Relaxed surfaces of K2Pt4As2P (I-4m2)

Miller indices refer to the conventional cell with roughly a = 4.2 Å, c = 20.6 Å. A slab's termination, or an adsorbate's site, needn't be the most stable one. Unless it was free, the lattice is the bulk crystal's, which may come from another functional.

A (001) slab (4 As, 4 K, 2 P and 8 Pt atoms), relaxed in RPBE with the first 6 atoms held:
18
Lattice="4.2681 0 0 0 8.5362 0 0 0 24.6448" pbc="T T F"
Pt 0 0 11.25
Pt 0 4.268 11.25
K 2.134 2.134 12.627
K 2.134 6.402 12.627
As 0 0 13.792
As 0 4.268 13.792
K 4.266 4.267 7.481
K 2.13 0.006 8.311
Pt 2.133 2.898 9.721
Pt 2.131 5.647 9.704
P 4.268 2.071 10.185
P 4.264 6.465 10.173
Pt 2.135 0.241 15.266
Pt 4.215 2.137 15.297
Pt 2.134 4.014 15.304
Pt 0.374 6.4 15.275
As 4.233 4.358 16.719
As 4.228 8.449 16.715
